Relaxed point defects in Sr3La3Zn2RuO12 (Cm)

Each is one defect in a periodic cell, named by the atoms that it adds and removes. Nearby atoms may have rearranged, and its site needn't be the most stable one. Unless it was free, the lattice is the bulk crystal's, which may come from another functional.

One Ru vacancy (La12O48Ru3Sr12Zn8), relaxed in r2SCAN:
83
Lattice="-6.3111 0 8.3175 -6.3416 8.2984 0.0006 -19.0554 11.0645 -8.3149" pbc="T T T"
O -20.88 12.441 -6.958
O -20.726 15.242 -6.938
La -22.635 13.869 -5.771
O -23.149 16.468 -5.795
La -19.048 13.774 -5.657
Zn -14.375 8.295 -5.577
Zn -20.791 11.057 -5.593
La -16.189 11.06 -5.478
O -18.582 11.161 -5.518
O -14.585 9.64 -4.271
O -20.956 15.139 -4.255
O -21.023 12.472 -4.191
O -27.286 17.935 -4.225
O -18.877 13.762 -3.007
O -25.164 16.628 -3.009
Sr -9.903 5.41 -2.824
Sr -16.244 8.436 -2.804
Sr -12.707 8.566 -2.795
Sr -19.091 11.08 -2.826
O -16.743 11.073 -2.775
Ru -20.848 13.848 -2.824
Ru -27.145 16.598 -2.825
O -10.101 8.254 -2.691
Sr -22.66 11.033 -2.742
O -22.843 13.888 -2.662
O -14.378 6.898 -1.477
O -8.027 6.941 -1.478
O -20.786 9.643 -1.463
O -20.844 12.5 -1.455
O -27.025 15.252 -1.464
O -8.215 4.186 -1.374
O -14.588 9.667 -1.359
La -16.209 11.096 -0.154
Sr -12.722 11.062 -0.197
Zn -8.06 5.541 -0.063
Zn -14.432 8.283 -0.056
O -18.602 11.078 -0.115
O -5.854 5.532 0.002
La -9.899 8.248 -0.001
Sr -19.014 8.367 0.025
O -12.186 8.408 -0.008
O -22.889 10.997 -0.032
Sr -25.312 11.063 0.028
Zn -20.749 11.068 -0.02
Zn -27.048 13.832 -0.049
Sr -19.022 13.779 -0.018
La -22.609 13.856 0.038
La -28.93 16.6 0.035
O -3.887 2.898 0.065
O -10.28 5.659 0.087
O -16.63 8.097 0.12
O -24.896 13.716 0.07
O -8.077 4.152 1.325
O -14.349 6.914 1.343
O -8.047 6.879 1.335
O -14.493 9.663 1.325
O -20.824 9.698 1.411
O -20.861 12.443 1.397
O -10.392 8.197 2.503
O -16.67 11.159 2.513
La -9.937 5.508 2.591
La -6.352 5.482 2.621
La -16.269 8.26 2.611
La -12.662 8.364 2.62
O -23.099 13.989 2.566
Zn -8.178 2.755 2.69
Zn -14.339 5.545 2.72
O -5.874 2.678 2.822
O -12.204 5.488 2.821
O -18.536 8.388 2.853
La -18.996 11.062 2.943
O -20.886 12.48 4.028
O -8.142 4.19 4.082
O -14.526 6.981 4.063
O -14.556 9.636 4.09
O -18.437 11.055 5.236
O -12.443 8.361 5.308
Sr -6.255 2.765 5.453
Sr -12.684 5.26 5.508
Ru -14.426 8.28 5.486
Sr -9.796 2.777 5.563
O -10.079 5.504 5.613
O -8.047 1.338 6.847
